Relaxed surfaces of Fe6SnSi (P4/mmm)

Miller indices refer to the conventional cell with roughly a = 4.0 Å, c = 6.0 Å. A slab's termination, or an adsorbate's site, needn't be the most stable one. Unless it was free, the lattice is the bulk crystal's, which may come from another functional.

A (001) slab (12 Fe, 2 Si and 2 Sn atoms, net moment 27.5 μB), relaxed in RPBE with the first 8 atoms held:
16
Lattice="4.0511 0 0 0 4.0511 0 0 0 24.9903" pbc="T T F"
Sn 0 0 5.678
Fe 2.026 2.026 6.193
Fe 2.026 0 7.566
Fe 0 2.026 7.566
Fe 0 0 8.991
Si 2.026 2.026 8.991
Fe 2.026 0 10.398
Fe 0 2.026 10.398
Sn 0 0 12.091
Fe 2.026 2.026 12.074
Fe 2.026 0 13.784
Fe 0 2.026 13.784
Si 2.026 2.026 15.131
Fe 0 0 15.204
Fe 2.026 0 16.657
Fe 0 2.026 16.657

A (001) slab with O added as an adsorbate (48 Fe, 1 O, 8 Si and 8 Sn atoms, net moment 109.5 μB), relaxed in RPBE with the first 32 atoms held:
65
Lattice="8.1023 0 0 0 8.1023 0 0 0 24.9903" pbc="T T F"
Sn 0 0 5.678
Sn 4.051 0 5.678
Sn 0 4.051 5.678
Sn 4.051 4.051 5.678
Fe 2.026 2.026 6.193
Fe 6.077 2.026 6.193
Fe 2.026 6.077 6.193
Fe 6.077 6.077 6.193
Fe 2.026 0 7.566
Fe 6.077 0 7.566
Fe 0 2.026 7.566
Fe 4.051 2.026 7.566
Fe 2.026 4.051 7.566
Fe 6.077 4.051 7.566
Fe 0 6.077 7.566
Fe 4.051 6.077 7.566
Fe 0 0 8.991
Fe 4.051 0 8.991
Si 2.026 2.026 8.991
Si 6.077 2.026 8.991
Fe 0 4.051 8.991
Fe 4.051 4.051 8.991
Si 2.026 6.077 8.991
Si 6.077 6.077 8.991
Fe 2.026 0 10.398
Fe 6.077 0 10.398
Fe 0 2.026 10.398
Fe 4.051 2.026 10.398
Fe 2.026 4.051 10.398
Fe 6.077 4.051 10.398
Fe 0 6.077 10.398
Fe 4.051 6.077 10.398
Fe 2.027 2.027 12.073
Fe 6.075 2.027 12.073
Sn 0 4.052 12.097
Sn 4.051 4.052 12.074
Fe 2.027 6.075 12.075
Fe 6.075 6.075 12.075
Sn 0 8.101 12.095
Sn 4.051 8.101 12.097
Fe 2.035 0.004 13.785
Fe 6.067 0.004 13.785
Fe 0 2.035 13.784
Fe 4.051 2.048 13.779
Fe 2.048 4.049 13.78
Fe 6.054 4.049 13.78
Fe 0 6.067 13.786
Fe 4.051 6.054 13.781
Fe 0 0 15.119
Si 2.037 2.039 15.137
Si 6.065 2.039 15.137
Si 2.038 6.066 15.131
Si 6.065 6.066 15.131
Fe 4.051 0.001 15.197
Fe 0 4.049 15.197
Fe 4.051 4.05 15.262
Fe 2.062 -0.001 16.664
Fe 6.04 -0.001 16.664
Fe 4.051 1.935 16.673
Fe 0 2.061 16.666
Fe 1.936 4.056 16.671
Fe 6.166 4.056 16.671
Fe 0 6.038 16.662
Fe 4.051 6.165 16.67
O 0 8.099 17.248

A (001) slab (48 Fe, 8 Si and 8 Sn atoms, net moment 108.7 μB), relaxed in RPBE with the first 32 atoms held:
64
Lattice="8.1023 0 0 0 8.1023 0 0 0 24.9903" pbc="T T F"
Sn 0 0 5.678
Sn 4.051 0 5.678
Sn 0 4.051 5.678
Sn 4.051 4.051 5.678
Fe 2.026 2.026 6.193
Fe 6.077 2.026 6.193
Fe 2.026 6.077 6.193
Fe 6.077 6.077 6.193
Fe 2.026 0 7.566
Fe 6.077 0 7.566
Fe 0 2.026 7.566
Fe 4.051 2.026 7.566
Fe 2.026 4.051 7.566
Fe 6.077 4.051 7.566
Fe 0 6.077 7.566
Fe 4.051 6.077 7.566
Fe 0 0 8.991
Fe 4.051 0 8.991
Si 2.026 2.026 8.991
Si 6.077 2.026 8.991
Fe 0 4.051 8.991
Fe 4.051 4.051 8.991
Si 2.026 6.077 8.991
Si 6.077 6.077 8.991
Fe 2.026 0 10.398
Fe 6.077 0 10.398
Fe 0 2.026 10.398
Fe 4.051 2.026 10.398
Fe 2.026 4.051 10.398
Fe 6.077 4.051 10.398
Fe 0 6.077 10.398
Fe 4.051 6.077 10.398
Fe 2.026 2.03 12.073
Fe 6.077 2.03 12.073
Sn 0 4.043 12.093
Sn 4.051 4.043 12.093
Fe 2.026 6.081 12.073
Fe 6.077 6.081 12.073
Sn 0 8.094 12.093
Sn 4.051 8.094 12.093
Fe 2.025 0.041 13.787
Fe 6.077 0.041 13.787
Fe 0 2.003 13.782
Fe 4.051 2.003 13.782
Fe 2.026 4.092 13.787
Fe 6.077 4.092 13.787
Fe 0 6.054 13.782
Fe 4.051 6.054 13.782
Si 2.026 2.105 15.139
Si 6.077 2.105 15.139
Si 2.025 6.156 15.14
Si 6.077 6.156 15.14
Fe 0 3.999 15.203
Fe 4.051 3.998 15.203
Fe 4.051 8.05 15.203
Fe 0 8.05 15.203
Fe 2.026 0.173 16.636
Fe 6.076 0.173 16.636
Fe 0 1.906 16.624
Fe 4.051 1.904 16.624
Fe 2.025 4.223 16.636
Fe 6.077 4.223 16.636
Fe 0 5.957 16.625
Fe 4.051 5.956 16.624
